Relaxed point defects in SrHf15O31 (P1)

Each is one defect in a periodic cell, named by the atoms that it adds and removes. Nearby atoms may have rearranged, and its site needn't be the most stable one. Unless it was free, the lattice is the bulk crystal's, which may come from another functional.

O in place of one Sr atom (Hf30O63Sr, charge +4, atomic moments summing to 1.7 μB), loosely relaxed in r2SCAN:
94
Lattice="6.5731 7.9495 -0.0049 -0.0193 -0.0083 10.3646 7.1284 -7.9511 -0.0015" pbc="T T T"
Hf 10.423 -3.867 0.047
Hf 3.58 -3.922 0.074
O 12.953 -0.056 0.091
O 8.451 -3.116 0.725
O 8.21 4.667 0.804
O 11.892 0.432 0.864
O 4.74 0.552 0.912
O 5.521 -3.912 1.117
O 5.287 3.925 1.14
O 10.721 -2.058 1.223
O 8.804 -0.227 1.152
O 7.066 1.991 1.182
O 7.303 -5.733 1.28
O 3.796 -2.025 1.286
O 1.817 -0.198 1.291
O 10.056 2.475 1.363
O 3.072 2.634 1.458
Hf 5.04 2.04 2.199
Hf 5.417 -5.783 2.251
Hf 8.785 -1.943 2.33
Hf 1.894 -1.947 2.36
Hf 8.594 1.524 2.532
Hf 1.677 1.549 2.583
Hf 5.177 -2.525 2.785
Hf 4.933 5.368 2.761
O 7.188 -2.879 3.234
O 6.917 5.017 3.234
O 10.596 0.963 3.281
O 3.651 1.043 3.411
O 6.858 -6.264 3.709
O 8.363 -0.277 3.687
O 6.56 1.697 3.677
O 5.047 -4.294 3.759
O 3.315 -2.285 3.803
O 10.181 -2.296 3.75
O 1.499 -0.311 3.773
O 4.781 3.667 3.831
O 9.019 -4.907 4.023
O 5.48 -0.955 4.018
O 12.369 -1.013 4.018
O 8.752 3.002 3.988
Hf 7.157 -4.433 4.768
Hf 10.468 -0.369 4.784
Hf 3.55 -0.349 4.826
Hf 6.837 3.506 4.751
Hf 7.138 -7.858 5.205
Hf 6.871 0.118 5.161
Hf 10.34 -3.938 5.272
Hf 10.022 4.003 5.274
O 11.761 0.642 5.944
O 8.122 4.63 5.895
O 8.418 -3.343 5.96
O 4.908 0.623 5.999
O 7.399 -6.026 6.248
O 5.585 -4.114 6.214
O 1.999 -0.078 6.24
O 8.899 -0.074 6.2
O 10.651 -2.118 6.341
O 7.111 1.924 6.255
O 5.335 3.897 6.323
O 3.737 -2.158 6.451
O 6.725 -1.295 6.649
O 3.129 2.63 6.705
O 9.956 2.616 6.699
O 6.376 6.648 6.726
Hf 1.723 -1.854 7.348
Hf 5.333 -5.919 7.441
Hf 8.697 -1.845 7.353
Hf 5.084 2.077 7.385
Hf 5.501 -2.608 7.546
Hf 5.107 5.395 7.728
Hf 8.602 1.581 7.805
Hf 1.673 1.677 7.826
O 7.25 -2.761 8.635
O 7.008 5.029 8.576
O 6.916 -5.998 8.723
O 3.693 1.048 8.727
O 10.669 0.99 8.669
O 6.622 1.783 8.739
O 8.538 -0.262 8.767
O 1.721 -0.136 8.792
O 5.048 -4.207 8.907
O 10.315 -2.181 8.871
O 4.818 3.688 8.965
O 3.197 -2.184 9.103
O 4.539 -1.526 9.075
O 9.047 -4.831 9.248
O 8.79 2.995 9.264
O 12.365 -0.924 9.604
Hf 7.117 -4.391 10.023
Hf 10.186 -0.475 9.991
Hf 6.865 3.494 10.04
Sr 6.667 -0.23 10.172
Hf 3.229 -0.302 10.273

O in place of one Sr atom (Hf30O63Sr, charge -2), loosely relaxed in r2SCAN:
94
Lattice="6.5731 7.9495 -0.0049 -0.0193 -0.0083 10.3646 7.1284 -7.9511 -0.0015" pbc="T T T"
Hf 3.543 -3.873 -0.001
Hf 10.411 -3.882 0.001
O 8.315 -3.108 0.716
O 8.166 4.726 0.754
O 4.755 0.627 0.891
O 5.513 -3.991 1.117
O 5.275 3.929 1.075
O 10.612 -2.169 1.187
O 3.826 -2.092 1.207
O 8.929 -0.194 1.226
O 2.103 -0.105 1.214
O 11.851 0.182 1.17
O 7.109 2.086 1.241
O 7.298 -5.789 1.263
O 10.062 2.458 1.372
O 12.925 -0.833 1.47
O 3.056 2.705 1.507
Hf 5.398 -5.911 2.21
Hf 1.878 -1.837 2.218
Hf 5.021 2.087 2.186
Hf 8.794 -1.931 2.284
Hf 1.69 1.53 2.512
Hf 8.618 1.529 2.575
Hf 5.17 -2.572 2.739
Hf 4.989 5.584 2.652
O 7.17 -2.888 3.219
O 6.94 5.08 3.203
O 10.551 1.037 3.444
O 3.664 1.07 3.422
O 6.82 -6.256 3.713
O 3.278 -2.26 3.703
O 10.193 -2.233 3.715
O 1.479 -0.278 3.725
O 8.31 -0.292 3.703
O 6.542 1.714 3.69
O 5.022 -4.285 3.763
O 4.798 3.737 3.753
O 9.006 -4.922 4.01
O 5.465 -0.975 3.978
O 8.743 3.031 3.982
O 12.326 -1.014 4.169
Hf 6.801 3.562 4.729
Hf 7.133 -4.424 4.79
Hf 3.535 -0.363 4.796
Hf 10.437 -0.381 4.855
Hf 7.146 -7.858 5.232
Hf 10.38 -3.926 5.229
Hf 6.836 0.112 5.194
Hf 10.03 4.032 5.266
O 8.431 -3.293 5.863
O 8.137 4.64 5.872
O 4.886 0.643 5.954
O 11.75 0.648 6.012
O 5.566 -4.084 6.244
O 2.014 -0.057 6.21
O 8.858 -0.062 6.205
O 5.291 3.856 6.227
O 7.403 -6.019 6.252
O 3.765 -2.089 6.336
O 7.116 1.92 6.252
O 10.617 -2.101 6.354
O 6.661 -1.311 6.646
O 3.069 2.66 6.68
O 9.929 2.652 6.686
O 6.407 6.622 6.659
Hf 5.364 -5.857 7.433
Hf 1.743 -1.867 7.44
Hf 8.604 -1.892 7.388
Hf 5.043 2.099 7.39
Hf 5.308 -2.439 7.773
Hf 8.613 1.58 7.825
Hf 5.068 5.536 7.803
Hf 1.721 1.555 7.879
O 7.245 -2.944 8.505
O 6.978 4.937 8.495
O 3.736 1.138 8.623
O 6.911 -6.039 8.712
O 10.617 1.143 8.678
O 6.62 1.842 8.735
O 1.696 -0.269 8.778
O 8.6 -0.263 8.754
O 5.069 -4.207 8.948
O 3.155 -2.394 8.895
O 10.058 -2.339 8.891
O 4.788 3.73 8.931
O 12.182 -1.002 9.107
O 5.206 -1.088 9.163
O 9.026 -4.956 9.329
O 8.751 2.954 9.32
Hf 10.481 -0.502 9.893
Hf 7.088 -4.428 10.004
Hf 3.445 -0.402 9.957
Hf 6.818 3.551 10.002
Sr 6.849 -0.016 10.322

O in place of one Sr atom (Hf30O63Sr, charge -4), loosely relaxed in r2SCAN:
94
Lattice="6.5731 7.9495 -0.0049 -0.0193 -0.0083 10.3646 7.1284 -7.9511 -0.0015" pbc="T T T"
Hf 3.537 -3.859 0.023
Hf 10.426 -3.841 0.009
O 8.382 -3.104 0.706
O 8.172 4.71 0.676
O 11.527 0.786 0.781
O 4.777 0.642 0.883
O 5.515 -3.954 1.088
O 5.29 3.897 1.069
O 10.693 -2.094 1.187
O 3.813 -2.05 1.166
O 2.157 -0.018 1.211
O 7.113 2.083 1.249
O 7.341 -5.729 1.265
O 8.881 -0.186 1.267
O 3.077 2.74 1.524
O 9.925 2.771 1.606
O 6.379 6.629 1.622
Hf 5.344 -5.889 2.149
Hf 1.641 -1.815 2.129
Hf 5.028 2.086 2.198
Hf 8.824 -1.928 2.291
Hf 1.696 1.548 2.5
Hf 8.61 1.553 2.604
Hf 5.142 5.538 2.624
Hf 5.099 -2.555 2.726
O 7.159 -2.872 3.186
O 7.03 4.879 3.348
O 10.566 0.97 3.366
O 3.675 1.08 3.428
O 6.821 -6.243 3.689
O 3.249 -2.265 3.706
O 10.199 -2.254 3.725
O 1.493 -0.247 3.746
O 6.56 1.673 3.691
O 5.026 -4.25 3.788
O 8.337 -0.323 3.751
O 4.806 3.695 3.775
O 9.009 -4.902 4.007
O 5.458 -0.976 3.963
O 12.359 -1.031 4.147
O 8.767 2.897 4.148
Hf 7.125 -4.401 4.744
Hf 3.505 -0.386 4.763
Hf 10.446 -0.406 4.82
Hf 6.819 3.501 4.796
Hf 7.143 -7.842 5.216
Hf 10.391 -3.92 5.213
Hf 6.838 0.076 5.198
Hf 10.037 4.06 5.26
O 8.433 -3.282 5.858
O 4.878 0.634 5.941
O 11.755 0.687 5.934
O 8.144 4.636 5.918
O 7.406 -6.006 6.241
O 5.589 -4.055 6.235
O 2.014 -0.051 6.219
O 8.889 -0.078 6.217
O 3.773 -2.065 6.345
O 10.652 -2.1 6.334
O 7.117 1.859 6.283
O 5.301 3.835 6.258
O 6.663 -1.317 6.656
O 3.072 2.661 6.681
O 9.952 2.701 6.713
O 6.395 6.65 6.679
Hf 5.389 -5.838 7.388
Hf 1.743 -1.863 7.443
Hf 8.635 -1.899 7.402
Hf 5.044 2.068 7.395
Hf 5.305 -2.448 7.785
Hf 8.651 1.552 7.808
Hf 5.063 5.519 7.816
Hf 1.733 1.553 7.879
O 7.255 -2.942 8.517
O 10.642 1.064 8.495
O 6.993 4.902 8.471
O 3.743 1.118 8.616
O 6.929 -6.03 8.694
O 6.63 1.825 8.736
O 10.075 -2.394 8.838
O 1.698 -0.269 8.792
O 8.612 -0.272 8.776
O 5.074 -4.227 8.936
O 3.163 -2.398 8.879
O 4.805 3.706 8.943
O 5.218 -1.093 9.169
O 12.215 -1.083 9.177
O 9.052 -4.97 9.344
O 8.794 2.877 9.351
Hf 10.548 -0.405 9.924
Hf 7.105 -4.442 10.006
Hf 3.445 -0.412 9.987
Hf 6.83 3.527 9.995
Sr 6.86 -0.017 10.323

O in place of one Sr atom (Hf30O63Sr, charge +3, atomic moments summing to 0.9 μB), loosely relaxed in r2SCAN:
94
Lattice="6.5731 7.9495 -0.0049 -0.0193 -0.0083 10.3646 7.1284 -7.9511 -0.0015" pbc="T T T"
Hf 10.428 -3.876 0.046
Hf 3.592 -3.915 0.083
O 12.961 -0.05 0.076
O 8.454 -3.124 0.724
O 8.208 4.669 0.793
O 11.889 0.429 0.855
O 4.708 0.535 0.915
O 5.53 -3.923 1.12
O 8.803 -0.232 1.141
O 5.293 3.912 1.146
O 10.727 -2.062 1.216
O 7.074 1.98 1.176
O 7.303 -5.747 1.28
O 3.796 -2.068 1.307
O 1.853 -0.176 1.274
O 10.055 2.481 1.37
O 3.073 2.639 1.47
Hf 5.42 -5.781 2.249
Hf 5.04 2.014 2.181
Hf 1.909 -1.929 2.333
Hf 8.787 -1.945 2.327
Hf 8.592 1.521 2.537
Hf 1.679 1.535 2.574
Hf 5.177 -2.522 2.792
Hf 4.951 5.364 2.754
O 7.194 -2.885 3.229
O 6.927 5.023 3.228
O 10.601 0.957 3.27
O 3.654 1.047 3.422
O 6.854 -6.263 3.707
O 10.185 -2.3 3.744
O 8.367 -0.28 3.687
O 6.566 1.696 3.67
O 5.046 -4.295 3.762
O 3.315 -2.272 3.813
O 1.497 -0.308 3.763
O 4.79 3.671 3.835
O 9.018 -4.913 4.024
O 5.486 -0.955 4.025
O 12.369 -1.014 4.016
O 8.761 3.001 3.988
Hf 7.163 -4.442 4.778
Hf 10.468 -0.374 4.777
Hf 3.56 -0.345 4.838
Hf 6.841 3.502 4.772
Hf 7.14 -7.856 5.203
Hf 6.876 0.133 5.171
Hf 10.341 -3.948 5.278
Hf 10.003 4.019 5.286
O 11.757 0.645 5.937
O 8.12 4.64 5.897
O 8.416 -3.33 5.95
O 4.919 0.636 5.995
O 5.593 -4.105 6.22
O 2.002 -0.064 6.236
O 8.906 -0.079 6.199
O 7.153 1.929 6.238
O 7.392 -6.036 6.254
O 10.649 -2.116 6.335
O 5.319 3.892 6.33
O 3.738 -2.144 6.468
O 6.72 -1.286 6.663
O 3.098 2.628 6.702
O 9.966 2.624 6.704
O 6.368 6.647 6.712
Hf 5.347 -5.918 7.439
Hf 1.708 -1.801 7.398
Hf 8.697 -1.841 7.35
Hf 5.013 2.052 7.449
Hf 5.499 -2.603 7.551
Hf 5.111 5.389 7.719
Hf 8.602 1.592 7.804
Hf 1.691 1.589 7.864
O 7.256 -2.768 8.632
O 7.006 5.006 8.555
O 6.913 -6.001 8.73
O 10.679 0.982 8.664
O 3.729 1.116 8.706
O 6.634 1.802 8.731
O 8.532 -0.257 8.771
O 1.586 -0.218 8.804
O 5.05 -4.201 8.907
O 10.297 -2.179 8.868
O 4.825 3.728 8.979
O 3.215 -2.179 9.119
O 4.558 -1.515 9.098
O 9.049 -4.867 9.276
O 8.803 3.001 9.268
O 12.361 -0.936 9.606
Hf 7.118 -4.403 10.016
Hf 10.181 -0.476 9.982
Hf 6.866 3.5 10.03
Hf 3.191 -0.242 10.142
Sr 6.643 -0.208 10.171

O in place of one Sr atom (Hf30O63Sr, charge +1, atomic moments summing to 0.9 μB), loosely relaxed in r2SCAN:
94
Lattice="6.5731 7.9495 -0.0049 -0.0193 -0.0083 10.3646 7.1284 -7.9511 -0.0015" pbc="T T T"
Hf 10.431 -3.882 0.053
O 12.972 -0.06 0.113
O 8.453 -3.068 0.694
O 8.156 4.691 0.789
O 11.89 0.445 0.858
O 4.702 0.571 0.923
O 5.558 -3.912 1.109
O 5.295 3.908 1.142
O 3.813 -2.083 1.241
O 10.754 -2.072 1.216
O 1.972 -0.18 1.24
O 8.927 -0.19 1.177
O 7.101 2.029 1.234
O 7.314 -5.745 1.28
O 10.064 2.545 1.401
O 3.076 2.7 1.531
Hf 5.424 -5.767 2.237
Hf 5.019 2.005 2.204
Hf 1.925 -1.905 2.28
Hf 8.819 -1.935 2.325
Hf 1.695 1.506 2.542
Hf 8.644 1.566 2.562
Hf 5.19 -2.529 2.754
Hf 4.965 5.347 2.764
O 7.206 -2.869 3.205
O 6.94 5.027 3.234
O 10.616 0.971 3.298
O 3.651 1.042 3.443
O 6.84 -6.275 3.711
O 10.192 -2.31 3.736
O 8.373 -0.279 3.678
O 6.573 1.703 3.694
O 5.068 -4.28 3.758
O 3.324 -2.279 3.762
O 1.484 -0.318 3.752
O 4.796 3.671 3.845
O 8.997 -4.945 4.029
O 12.368 -1.028 4.034
O 5.49 -0.947 3.977
O 8.786 3.005 4.025
Hf 7.125 -4.448 4.798
Hf 3.54 -0.378 4.847
Hf 10.47 -0.382 4.792
Hf 6.868 3.503 4.786
Hf 7.145 -7.869 5.228
Hf 6.864 0.108 5.173
Hf 10.32 -3.982 5.261
Hf 3.491 -3.905 5.316
O 8.421 -3.337 5.899
O 11.748 0.66 5.937
O 8.148 4.631 5.916
O 4.913 0.622 5.981
O 5.569 -4.087 6.238
O 1.987 -0.08 6.239
O 8.9 -0.078 6.191
O 7.381 -6.035 6.267
O 10.631 -2.136 6.312
O 7.15 1.908 6.251
O 5.315 3.862 6.325
O 3.777 -2.088 6.378
O 6.715 -1.333 6.613
O 3.082 2.621 6.705
O 9.951 2.644 6.729
O 6.33 6.65 6.742
Hf 8.632 -1.88 7.331
Hf 5.372 -5.864 7.417
Hf 1.729 -1.865 7.481
Hf 5.013 2.022 7.454
Hf 5.082 5.363 7.694
Hf 5.364 -2.433 7.755
Hf 8.599 1.57 7.802
Hf 1.709 1.554 7.903
O 7.295 -2.886 8.538
O 6.936 4.946 8.538
O 10.693 0.985 8.644
O 6.916 -6.014 8.736
O 3.691 1.106 8.66
O 6.624 1.813 8.738
O 1.624 -0.261 8.815
O 8.541 -0.283 8.765
O 5.081 -4.198 8.931
O 10.321 -2.195 8.856
O 3.068 -2.383 8.954
O 4.786 3.688 8.982
O 5.135 -1.092 9.123
O 9.059 -4.897 9.311
O 8.776 2.914 9.32
O 12.405 -0.932 9.623
Hf 7.124 -4.387 9.995
Hf 10.217 -0.478 9.951
Hf 3.378 -0.444 9.981
Hf 6.845 3.502 10.036
Sr 6.772 -0.069 10.325
Hf 3.533 -3.863 10.354

O in place of one Sr atom (Hf30O63Sr, charge -1, atomic moments summing to 0.9 μB), loosely relaxed in r2SCAN:
94
Lattice="6.5731 7.9495 -0.0049 -0.0193 -0.0083 10.3646 7.1284 -7.9511 -0.0015" pbc="T T T"
Hf 10.409 -3.892 0
O 8.357 -3.11 0.714
O 8.164 4.719 0.753
O 4.743 0.588 0.904
O 5.529 -3.93 1.115
O 11.843 0.302 1.077
O 5.287 3.919 1.103
O 10.668 -2.15 1.185
O 3.818 -2.075 1.214
O 8.962 -0.197 1.185
O 2.026 -0.137 1.206
O 7.114 2.056 1.229
O 7.278 -5.762 1.275
O 10.068 2.517 1.388
O 3.065 2.69 1.507
O 12.789 -0.469 1.674
Hf 5.41 -5.782 2.246
Hf 1.907 -1.865 2.237
Hf 5.023 2.039 2.184
Hf 8.802 -1.925 2.279
Hf 1.68 1.522 2.52
Hf 8.637 1.539 2.55
Hf 5.184 -2.523 2.739
Hf 4.968 5.44 2.685
O 7.185 -2.872 3.219
O 6.935 5.066 3.19
O 10.6 1.003 3.372
O 3.653 1.056 3.417
O 6.828 -6.239 3.725
O 3.304 -2.261 3.72
O 10.191 -2.266 3.712
O 1.475 -0.292 3.723
O 8.337 -0.279 3.675
O 6.545 1.714 3.688
O 5.038 -4.264 3.75
O 4.788 3.714 3.768
O 9.016 -4.929 4.018
O 5.477 -0.944 3.97
O 8.766 3.01 3.989
O 12.347 -1.045 4.114
Hf 7.144 -4.424 4.797
Hf 3.541 -0.361 4.816
Hf 10.452 -0.386 4.829
Hf 6.819 3.533 4.753
Hf 7.154 -7.86 5.228
Hf 6.853 0.117 5.182
Hf 10.374 -3.94 5.26
Hf 10.039 4.034 5.275
O 8.44 -3.312 5.878
O 8.143 4.633 5.867
O 4.895 0.645 5.96
O 11.752 0.648 5.979
O 5.569 -4.088 6.236
O 2.007 -0.056 6.211
O 8.869 -0.068 6.178
O 7.134 1.92 6.244
O 5.293 3.841 6.238
O 7.396 -6.027 6.263
O 3.766 -2.088 6.339
O 10.633 -2.095 6.343
O 6.664 -1.324 6.616
O 3.065 2.648 6.697
O 9.935 2.649 6.693
O 6.396 6.626 6.666
Hf 5.366 -5.863 7.426
Hf 1.739 -1.87 7.44
Hf 8.593 -1.892 7.358
Hf 5.031 2.086 7.407
Hf 5.313 -2.438 7.764
Hf 8.611 1.578 7.816
Hf 5.075 5.531 7.812
Hf 1.708 1.549 7.89
O 7.241 -2.925 8.512
O 6.983 4.918 8.484
O 3.713 1.138 8.642
O 6.903 -6.039 8.726
O 8.577 -0.274 8.732
O 10.628 1.097 8.657
O 6.621 1.831 8.731
O 1.671 -0.276 8.784
O 5.064 -4.209 8.939
O 3.136 -2.39 8.901
O 10.03 -2.356 8.869
O 4.789 3.725 8.948
O 5.183 -1.073 9.132
O 12.179 -1.078 9.205
O 9.018 -4.957 9.338
O 8.76 2.942 9.318
Hf 10.398 -0.548 9.846
Hf 7.088 -4.414 9.994
Hf 3.423 -0.416 9.952
Hf 6.829 3.533 10
Sr 6.836 -0.045 10.312
Hf 3.526 -3.868 10.354

O in place of one Sr atom (Hf30O63Sr, charge -3, atomic moments summing to 0.8 μB), loosely relaxed in r2SCAN:
94
Lattice="6.5731 7.9495 -0.0049 -0.0193 -0.0083 10.3646 7.1284 -7.9511 -0.0015" pbc="T T T"
Hf 10.428 -3.855 0.018
Hf 3.548 -3.849 -0.001
O 8.377 -3.124 0.72
O 11.509 0.839 0.742
O 8.198 4.667 0.723
O 4.774 0.639 0.888
O 5.515 -3.945 1.102
O 5.296 3.889 1.081
O 10.691 -2.106 1.188
O 3.82 -2.046 1.158
O 8.91 -0.204 1.231
O 2.157 -0.016 1.214
O 7.124 2.064 1.25
O 7.304 -5.763 1.276
O 9.985 2.621 1.5
O 3.075 2.732 1.526
O 6.364 6.64 1.626
Hf 1.633 -1.8 2.131
Hf 5.394 -5.821 2.219
Hf 5.035 2.079 2.202
Hf 8.823 -1.938 2.294
Hf 1.709 1.543 2.515
Hf 8.605 1.517 2.604
Hf 5.131 5.539 2.633
Hf 5.102 -2.522 2.722
O 7.159 -2.87 3.201
O 7.022 4.902 3.349
O 10.592 0.96 3.357
O 3.672 1.08 3.43
O 6.827 -6.232 3.712
O 3.257 -2.256 3.704
O 10.203 -2.25 3.728
O 8.332 -0.313 3.72
O 6.566 1.677 3.691
O 5.018 -4.255 3.756
O 1.493 -0.244 3.75
O 4.812 3.695 3.784
O 9.017 -4.896 4.014
O 5.458 -0.959 3.963
O 8.779 2.922 4.089
O 12.368 -1.041 4.166
Hf 7.142 -4.39 4.763
Hf 3.508 -0.382 4.774
Hf 10.461 -0.404 4.824
Hf 6.819 3.504 4.791
Hf 7.151 -7.844 5.232
Hf 10.404 -3.918 5.221
Hf 6.837 0.085 5.195
Hf 10.035 4.063 5.256
O 8.443 -3.286 5.866
O 4.884 0.637 5.949
O 11.764 0.682 5.943
O 8.147 4.628 5.917
O 5.585 -4.059 6.222
O 2.012 -0.057 6.224
O 8.886 -0.084 6.201
O 7.409 -6.004 6.251
O 3.774 -2.068 6.343
O 10.655 -2.1 6.349
O 7.123 1.865 6.275
O 5.313 3.852 6.274
O 6.668 -1.327 6.637
O 3.078 2.662 6.681
O 9.952 2.688 6.694
O 6.397 6.652 6.702
Hf 5.383 -5.84 7.389
Hf 1.748 -1.862 7.448
Hf 8.625 -1.898 7.381
Hf 5.039 2.075 7.4
Hf 5.312 -2.443 7.771
Hf 8.641 1.564 7.796
Hf 5.075 5.523 7.825
Hf 1.732 1.556 7.884
O 7.254 -2.934 8.52
O 10.624 1.051 8.497
O 6.992 4.92 8.5
O 3.733 1.135 8.627
O 6.922 -6.032 8.7
O 6.626 1.83 8.738
O 1.699 -0.267 8.795
O 8.587 -0.273 8.758
O 5.076 -4.22 8.928
O 3.154 -2.4 8.888
O 10.056 -2.372 8.856
O 4.797 3.72 8.949
O 5.206 -1.076 9.135
O 12.173 -1.077 9.224
O 9.04 -4.96 9.345
O 8.792 2.897 9.326
Hf 10.446 -0.458 9.876
Hf 7.099 -4.438 9.997
Hf 3.45 -0.403 9.982
Hf 6.833 3.515 10.001
Sr 6.846 -0.033 10.323

O in place of one Hf atom (Hf29O63Sr2, charge +2), loosely relaxed in r2SCAN:
94
Lattice="6.5731 7.9495 -0.0049 -0.0193 -0.0083 10.3646 7.1284 -7.9511 -0.0015" pbc="T T T"
Hf 3.574 -3.827 0.004
Sr 6.8 -0.047 0.01
Hf 10.47 -3.895 0.115
O 8.42 -3.163 0.797
O 4.672 0.707 0.78
O 8.163 4.779 0.773
O 11.683 0.48 0.944
O 5.589 -4.011 1.148
O 5.283 3.942 1.075
O 7.36 -5.936 1.207
O 3.911 -2.06 1.221
O 1.954 -0.217 1.172
O 7.099 2.089 1.246
O 8.838 -0.204 1.285
O 10.696 -2.139 1.35
O 9.985 2.596 1.427
O 3.073 2.738 1.615
Hf 5.333 -5.922 2.163
Hf 5.093 2.064 2.221
Hf 1.961 -1.932 2.332
Hf 8.836 -1.974 2.424
Hf 1.775 1.43 2.474
Hf 8.624 1.554 2.63
Hf 5.217 -2.582 2.759
Hf 4.901 5.331 2.901
O 7.223 -2.974 3.323
O 6.969 5.096 3.256
O 3.697 0.982 3.359
O 10.566 1.024 3.415
O 6.875 -6.212 3.703
O 1.502 -0.312 3.712
O 6.653 1.627 3.683
O 4.984 3.567 3.735
O 5.027 -4.298 3.807
O 3.359 -2.286 3.765
O 10.206 -2.242 3.834
O 8.393 -0.332 3.752
O 5.528 -0.972 3.936
O 8.778 3.044 4.025
O 12.385 -0.992 4.095
O 8.828 -5.218 4.286
Hf 6.857 3.485 4.735
Hf 6.95 -4.457 4.797
Hf 3.605 -0.368 4.825
Hf 10.458 -0.418 4.87
Hf 7.171 -7.841 5.215
Hf 6.895 0.067 5.172
Hf 10.054 4.039 5.309
O 9.734 -4.323 5.501
O 8.542 -3.539 5.962
O 4.956 0.608 5.966
O 11.786 0.674 5.977
O 8.159 4.627 5.957
O 2.036 -0.044 6.214
O 8.86 -0.014 6.231
O 7.346 -6.026 6.337
O 5.57 -4.092 6.285
O 7.158 1.868 6.269
O 5.497 3.796 6.303
O 3.811 -2.084 6.361
O 6.824 -1.556 6.46
O 2.966 2.786 6.49
O 10.586 -1.888 6.609
O 9.979 2.642 6.724
O 6.427 6.675 6.708
Hf 5.354 -5.878 7.443
Hf 1.817 -1.868 7.41
Hf 8.678 -1.746 7.4
Hf 5.19 2.072 7.408
Hf 5.144 5.328 7.481
Hf 5.403 -2.448 7.76
Hf 8.618 1.618 7.815
Hf 1.664 1.602 7.864
O 3.66 1.22 8.43
O 7.334 -2.851 8.595
O 10.652 1.093 8.705
O 6.926 5.196 8.679
O 6.907 -6.155 8.819
O 1.703 -0.208 8.771
O 8.529 -0.211 8.785
O 6.657 1.871 8.762
O 3.195 -2.317 8.924
O 5.231 -0.877 8.907
O 4.753 3.717 8.861
O 5.139 -4.166 8.964
O 10.1 -2.168 9.189
O 11.495 -1.602 9.214
O 9.064 -4.899 9.297
O 8.767 3.036 9.289
Hf 3.528 -0.345 9.844
Hf 6.842 3.577 10.032
Hf 7.149 -4.39 10.051
Hf 10.215 -0.232 10.175
Sr 6.452 7.624 10.186

O in place of one Hf atom (Hf29O63Sr2, charge -2), loosely relaxed in r2SCAN:
94
Lattice="6.5731 7.9495 -0.0049 -0.0193 -0.0083 10.3646 7.1284 -7.9511 -0.0015" pbc="T T T"
Hf 3.549 -3.86 0.004
Hf 10.484 -3.815 0.057
Sr 6.927 -0.141 0.169
O 8.078 4.836 0.742
O 8.282 -3.134 0.81
O 11.661 0.713 0.839
O 4.748 0.58 0.917
O 10.974 -2.015 1.048
O 5.578 -3.969 1.061
O 9.06 0.198 1.114
O 5.27 3.888 1.124
O 7.388 -5.866 1.23
O 3.842 -2.095 1.216
O 2.033 -0.21 1.257
O 7.05 2.098 1.27
O 3.079 2.719 1.56
O 9.99 2.844 1.599
O 7.868 -2.38 1.985
Hf 5.343 -5.871 2.189
Hf 5.058 2.055 2.212
Hf 1.94 -1.943 2.338
Hf 8.651 1.538 2.563
Hf 1.758 1.561 2.607
Hf 5.22 -2.554 2.711
Hf 4.819 5.429 2.76
O 7.189 -3.216 3.025
O 6.893 5.072 3.241
O 3.693 0.982 3.413
O 10.601 1.122 3.433
O 6.876 -6.263 3.688
O 3.368 -2.284 3.744
O 6.536 1.717 3.726
O 5.134 -4.21 3.84
O 1.51 -0.339 3.751
O 4.779 3.646 3.783
O 10.274 -2.295 3.857
O 12.367 -0.891 3.881
O 8.421 -0.083 3.852
O 5.598 -1.029 3.965
O 8.745 3.076 4.044
O 9.056 -5.027 4.134
Hf 10.338 -0.406 4.723
Hf 3.591 -0.397 4.847
Hf 6.838 3.535 4.755
Hf 7.156 -4.536 4.89
Hf 7.114 -7.894 5.18
Hf 10.37 -3.885 5.243
Hf 6.924 0.105 5.213
Hf 10.078 3.997 5.28
O 8.41 -3.318 5.894
O 11.747 0.6 5.942
O 8.172 4.63 5.921
O 4.91 0.637 5.964
O 2.058 -0.076 6.23
O 5.315 3.862 6.245
O 7.424 -6.076 6.268
O 5.581 -4.157 6.307
O 3.814 -2.111 6.34
O 8.886 -0.095 6.286
O 7.123 1.914 6.292
O 10.601 -2.114 6.431
O 6.413 6.578 6.596
O 6.671 -1.343 6.668
O 9.92 2.615 6.693
O 3.113 2.685 6.746
Hf 1.772 -1.894 7.404
Hf 8.633 -1.899 7.437
Hf 11.859 1.992 7.411
Hf 5.093 2.087 7.399
Hf 5.347 -2.473 7.784
Hf 5.055 5.516 7.771
Hf 8.594 1.538 7.872
Hf 1.81 1.602 7.869
O 7.248 -3.012 8.539
O 3.775 1.102 8.62
O 10.533 1.119 8.631
O 6.978 5.021 8.557
O 6.904 -6.148 8.73
O 8.507 -0.298 8.807
O 1.73 -0.246 8.79
O 6.614 1.815 8.785
O 3.178 -2.369 8.882
O 5.057 -4.269 8.952
O 9.962 -2.386 8.987
O 12.059 -0.968 8.989
O 4.812 3.743 8.97
O 5.272 -1.134 9.211
O 9.026 -4.955 9.399
O 8.741 2.969 9.361
Hf 7.029 -4.491 9.969
Hf 3.543 -0.432 9.97
Hf 6.812 3.523 10.035
Hf 10.32 -0.428 10.053
Sr 6.543 7.844 10.343
